Relaxed surfaces of GaTi17O36 (I-4m2)

Miller indices refer to the conventional cell with roughly a = 11.3 Å, c = 9.6 Å. A slab's termination, or an adsorbate's site, needn't be the most stable one. Unless it was free, the lattice is the bulk crystal's, which may come from another functional.

A (100) slab with F added as an adsorbate (1 F, 2 Ga, 72 O and 34 Ti atoms), relaxed in r2SCAN with the first 54 atoms held:
109
Lattice="9.5686 0 0 0 11.3417 0 0 0 24.1941" pbc="T T F"
O 5.121 0 5.894
O 6.813 1.899 5.906
O 6.816 5.671 5.934
O 6.813 9.443 5.906
O 5.163 3.783 5.956
O 5.163 7.558 5.956
O 2.977 1.914 6.096
O 9.017 3.784 6.106
O 2.97 5.671 6.133
O 9.017 7.557 6.106
O 2.977 9.427 6.096
O 8.987 0 6.232
Ti 7.209 0 6.297
Ti 4.786 1.882 6.277
Ti 7.204 3.779 6.272
Ti 4.776 5.671 6.313
Ti 7.204 7.563 6.272
Ti 4.786 9.46 6.277
O 2.088 0 7.946
O 0.46 1.92 7.947
Ti 2.435 1.903 7.864
Ti 0.009 3.761 7.863
O 2.01 3.786 7.932
O 0.437 5.671 7.947
Ti 2.412 5.671 7.9
Ti 0.009 7.58 7.863
O 2.01 7.556 7.932
O 0.46 9.421 7.947
Ti 2.435 9.439 7.864
Ga 0.146 0 7.951
O 4.51 1.889 8.047
O 7.46 3.771 8.039
O 7.46 7.571 8.039
O 4.51 9.453 8.047
O 7.105 0 8.056
O 4.518 5.671 8.077
O 9.076 0 9.76
O 9.115 3.78 9.838
O 9.115 7.562 9.838
Ti 7.102 0 9.931
O 2.828 1.912 9.861
O 2.841 5.671 9.881
O 2.828 9.43 9.861
O 5.13 0 10.035
Ti 4.778 1.899 10.04
O 6.746 1.901 9.993
O 5.164 3.792 10.014
Ti 7.147 3.789 10.011
O 6.763 5.671 10
O 5.164 7.549 10.014
Ti 7.147 7.552 10.011
Ti 4.778 9.442 10.04
O 6.746 9.441 9.993
Ti 4.74 5.671 10.082
O 0.357 5.674 11.647
Ti 0.009 7.589 11.648
Ti 9.539 11.331 11.605
O 1.998 0.002 11.716
O 0.39 1.878 11.665
Ti 2.367 1.879 11.691
Ti 0.005 3.772 11.654
O 1.968 3.77 11.693
O 1.982 7.573 11.725
O 0.394 9.464 11.692
O 7.615 3.761 11.829
Ti 2.321 5.671 11.767
O 7.616 7.585 11.827
Ti 2.411 9.462 11.844
O 7.629 11.34 11.806
O 4.342 1.885 11.853
O 4.299 5.676 11.932
O 4.37 9.455 11.854
O 9.313 0.014 13.589
O 9.3 3.78 13.637
O 2.325 5.64 13.637
O 9.306 7.555 13.619
O 2.691 1.934 13.652
O 5.255 3.754 13.731
Ga 4.948 5.68 13.732
O 6.887 5.675 13.746
O 2.739 9.446 13.701
O 5.226 -0.001 13.759
Ti 4.802 1.908 13.83
O 6.805 1.886 13.761
Ti 7.225 3.768 13.819
O 5.252 7.6 13.757
Ti 7.226 7.596 13.824
O 6.831 9.459 13.761
Ti 7.202 11.329 13.787
Ti 4.72 9.439 13.868
Ti 0.037 11.328 15.344
Ti 2.431 1.905 15.424
Ti 0.007 3.789 15.412
Ti 2.433 5.662 15.403
O 4.216 5.658 15.446
Ti 0.049 7.577 15.379
O 7.785 11.339 15.543
O 4.247 1.903 15.584
O 7.763 3.763 15.591
O 7.793 7.591 15.584
O 4.303 9.462 15.632
O 2.047 0.04 15.714
O 0.378 1.896 15.712
O 2.044 7.534 15.749
O 0.391 9.457 15.68
O 2.028 3.778 15.813
O 0.331 5.671 15.771
Ti 2.492 9.458 15.876
F 2.447 9.478 17.646

A (100) slab (2 Ga, 72 O and 34 Ti atoms), relaxed in r2SCAN with the first 54 atoms held:
108
Lattice="9.5686 0 0 0 11.3417 0 0 0 24.1941" pbc="T T F"
O 5.121 0 5.894
O 6.813 1.899 5.906
O 6.816 5.671 5.934
O 6.813 9.443 5.906
O 5.163 3.783 5.956
O 5.163 7.558 5.956
O 2.977 1.914 6.096
O 9.017 3.784 6.106
O 2.97 5.671 6.133
O 9.017 7.557 6.106
O 2.977 9.427 6.096
O 8.987 0 6.232
Ti 7.209 0 6.297
Ti 4.786 1.882 6.277
Ti 7.204 3.779 6.272
Ti 4.776 5.671 6.313
Ti 7.204 7.563 6.272
Ti 4.786 9.46 6.277
O 2.088 0 7.946
O 0.46 1.92 7.947
Ti 2.435 1.903 7.864
Ti 0.009 3.761 7.863
O 2.01 3.786 7.932
O 0.437 5.671 7.947
Ti 2.412 5.671 7.9
Ti 0.009 7.58 7.863
O 2.01 7.556 7.932
O 0.46 9.421 7.947
Ti 2.435 9.439 7.864
Ga 0.146 0 7.951
O 4.51 1.889 8.047
O 7.46 3.771 8.039
O 7.46 7.571 8.039
O 4.51 9.453 8.047
O 7.105 0 8.056
O 4.518 5.671 8.077
O 9.076 0 9.76
O 9.115 3.78 9.838
O 9.115 7.562 9.838
Ti 7.102 0 9.931
O 2.828 1.912 9.861
O 2.841 5.671 9.881
O 2.828 9.43 9.861
O 5.13 0 10.035
Ti 4.778 1.899 10.04
O 6.746 1.901 9.993
O 5.164 3.792 10.014
Ti 7.147 3.789 10.011
O 6.763 5.671 10
O 5.164 7.549 10.014
Ti 7.147 7.552 10.011
Ti 4.778 9.442 10.04
O 6.746 9.441 9.993
Ti 4.74 5.671 10.082
Ti 9.524 0 11.612
O 1.979 0 11.694
O 0.38 1.879 11.678
Ti 2.363 1.881 11.684
O 1.963 3.77 11.705
Ti 9.563 3.772 11.655
O 0.346 5.671 11.658
O 1.962 7.572 11.7
Ti 9.562 7.571 11.655
O 0.38 9.463 11.682
Ti 2.363 9.461 11.684
O 7.625 -0.001 11.814
O 7.614 3.759 11.833
Ti 2.319 5.672 11.764
O 7.613 7.582 11.833
O 4.332 1.891 11.856
O 4.293 5.67 11.934
O 4.332 9.451 11.857
O 9.303 0.001 13.619
O 9.295 3.78 13.647
O 2.322 5.676 13.639
O 9.294 7.561 13.647
O 5.224 0 13.75
O 2.677 1.896 13.657
O 5.247 3.75 13.744
Ga 4.932 5.671 13.742
O 5.248 7.591 13.746
O 2.676 9.44 13.658
Ti 7.198 0 13.796
Ti 4.794 1.909 13.832
O 6.797 1.884 13.763
Ti 7.221 3.767 13.83
O 6.875 5.67 13.751
Ti 7.222 7.574 13.831
Ti 4.795 9.432 13.831
O 6.797 9.457 13.766
Ti 9.563 -0.001 15.382
Ti 2.423 1.893 15.424
Ti 0.005 3.788 15.416
Ti 2.428 5.671 15.399
Ti 0.005 7.555 15.417
Ti 2.425 9.448 15.425
O 4.206 5.67 15.46
O 7.758 0 15.563
O 4.236 1.89 15.589
O 7.764 3.756 15.599
O 7.764 7.585 15.6
O 4.237 9.453 15.59
O 0.383 1.888 15.74
O 0.379 9.455 15.74
O 2.036 -0.001 15.765
O 2.032 3.773 15.788
O 0.338 5.67 15.797
O 2.029 7.57 15.795
